Computed properties of Cu3NiSe2S2 (Cmm2)

Cu3NiSe2S2 was modelled from Cu3FeSe4 (P-43m; itself a constructed crystal) by making a 1 + 1 superlattice of Se and S (001) planes (on the ordered crystal's own axes), then replacing Fe by Ni.

Method
Our DFT code relaxed the cell in r2SCAN, with our DFT code's soft PAW datasets, plane waves to 500 eV, Gaussian smearing of 0.1 eV. A copy was also relaxed with the hybrid HSE06 (our DFT code), PBEsol (our DFT code) and the machine-learned potential PET-OMat-S.

Computing times, on virtual CPUs of a shared AMD EPYC server
Method | k-points | One run
r2SCAN (our DFT code) | 7×7×7 | 2.2 min on 1 CPU
r2SCAN (VASP) | 7×7×7 | not given
PBEsol (our DFT code) | 7×7×7 | 86 s on 1 CPU
r2SCAN (our DFT code, second run) | 7×7×7 | 71 s on 1 CPU
HSE06 (our DFT code) | 6×6×6 | 1.9 min on 6 CPUs
PET-OMat-S | n/a | under 1 s on 1 CPU
PBEsol+DMFT (w2dynamics) | 6×6×6 | not given
One run is the wall time to compute the 8-atom cell from scratch, at fixed geometry with those k-points, plus any analysis of its bands, orbitals and charges, which differs between methods. DMFT's k-points and times are for primitive cells, which can have fewer atoms, and one run covers its bands and all the iterations of its loop.

The properties listed below are for a state with no moment on Ni. The formation energy's elemental references include the S8 molecule. HSE06 tends to make a metal's bands too wide and its moments too large, so a GGA is often nearer to measurement. The density of states is a broadened average over interpolated bands, and can be 20% or more from the value at the Fermi level itself.

Structure
{"space_group": "Cmm2 (No. 35)", "abc_angstrom": [7.434, 7.783, 5.369], "angles": [90, 90, 90], "sites": [["Ni", "2b", 0, 0.5, 0.5043], ["Cu", "4c", 0.25, 0.25, 0.488], ["Cu", "2b", 0, 0.5, 0.0026], ["S", "4e", 0, 0.2724, 0.26], ["Se", "4d", 0.2355, 0, 0.7485]]}

Properties
Method | Formation energy (eV/atom) | Volume per atom (Å³) | Bulk modulus (GPa) | Density of states at E_F (states/eV per atom)
r2SCAN | −0.221 | 19.42 | n/a | 0.74
HSE06 | −0.133 | 20.91 | n/a | 0.24
PBEsol | −0.166 | 18.38 | n/a | 0.71
PET-OMat-S | −0.153 | 19.74 | 29 | n/a

It has no band gap in r2SCAN. It has none in HSE06 either. Dynamical mean-field theory (PBEsol+DMFT in w2dynamics; U = 9.4 eV and J = 0.98 eV on Cu d; U = 8.5 eV and J = 0.93 eV on Ni d; a static U of 3 eV on S p and 3 eV on Se p) describes the paramagnet at 600 K. Such results depend on U and J, and some true Mott insulators stay metals. The paramagnet is a Fermi liquid. It has a mass enhancement of 1.2 and no large unscreened d moment.

Stability
At 0 K, PET-OMat-S finds no imaginary vibration in a supercell of 64 atoms.